Relaxed point defects in Lu2Ru2O7 (Fd-3m)

Each is one defect in a periodic cell, named by the atoms that it adds and removes. Nearby atoms may have rearranged, and its site needn't be the most stable one. Unless it was free, the lattice is the bulk crystal's, which may come from another functional.

One interstitial P atom (Lu16O56PRu16, net moment 1.1 μB), relaxed in r2SCAN with the lattice free:
89
Lattice="0.0239 10.082 -0.0351 -4.9974 4.9941 10.0835 0.1159 20.0941 20.166" pbc="T T T"
Lu 0.001 2.487 2.49
O -1.25 3.776 3.721
O -1.231 6.681 3.727
O -1.218 10.976 3.736
Lu 0.02 5.17 4.86
O -1.268 8.912 5.891
O -0.728 11.532 6.196
O -1.572 6.326 6.273
O -1.251 13.88 6.377
P -0.191 12.832 6.862
Ru -2.519 5.043 7.544
Lu -2.567 9.912 7.58
O -3.733 6.251 8.45
O -3.294 13.788 8.741
O -1.18 15.925 8.745
O -4.087 8.748 8.816
O -1.2 8.68 8.806
O -1.389 11.284 8.877
Ru -0.088 12.728 8.973
O -3.825 11.321 9.164
Ru -2.426 12.508 10.021
Ru -4.983 10.013 10.066
Lu -4.927 15.031 10.059
Lu -2.393 17.531 10.055
O -1.184 13.807 11.037
O -3.702 9.151 11.321
O -3.665 13.447 11.305
O -3.686 16.313 11.309
O -0.82 16.305 11.287
O -1.548 11.302 11.398
O -1.187 18.821 11.666
Lu -2.402 15.044 12.541
Ru 0.075 17.578 12.544
Ru -4.951 12.562 12.552
Ru -2.424 20.101 12.552
Lu 0.084 22.63 12.584
O -3.697 11.305 13.461
O -4.091 13.779 13.844
O -1.151 16.689 13.845
O -3.322 18.835 13.82
O -1.165 21.017 13.849
O -1.193 13.816 13.895
O -3.663 16.28 14.16
Ru -2.418 17.547 15.047
Ru -4.92 15.035 15.055
Ru 0.079 20.105 15.098
Lu -2.389 22.615 15.113
Lu 0.094 25.145 15.106
O -1.273 18.882 15.962
O -3.89 18.374 16.285
O -3.651 21.29 16.327
O -3.704 14.163 16.365
O -1.518 16.331 16.37
O -0.792 21.403 16.352
O -1.167 23.899 16.767
Lu -4.916 22.544 17.617
Ru 0.112 22.617 17.64
Ru -2.453 15.07 17.664
Lu -2.286 20.168 17.654
O -3.685 16.298 18.783
O -1.034 18.815 18.884
O -1.127 21.678 18.893
O -3.27 23.867 18.858
O -1.138 26.011 18.858
O -3.614 18.993 18.98
O -3.71 21.45 19.252
Ru -4.865 20.039 20.12
Ru -2.393 22.606 20.141
Lu -4.891 25.008 20.172
Lu -2.268 27.607 20.161
O -1.104 23.836 21.028
O -1.502 21.324 21.407
O -3.631 23.483 21.409
O -3.65 26.379 21.423
O -0.762 26.361 21.414
O -3.683 19.173 21.497
O -1.085 28.907 21.746
Ru -2.381 30.134 22.639
Lu -2.389 25.141 22.652
O -3.675 21.314 23.541
O -4.048 23.844 23.897
O -3.268 28.896 23.94
O -3.604 26.334 24.329
Lu -2.52 22.586 25.021
Ru -2.382 27.657 25.19
O -3.671 28.498 26.444
O -3.547 31.374 26.405
O -3.696 24.211 26.453
Lu -4.825 32.624 27.693
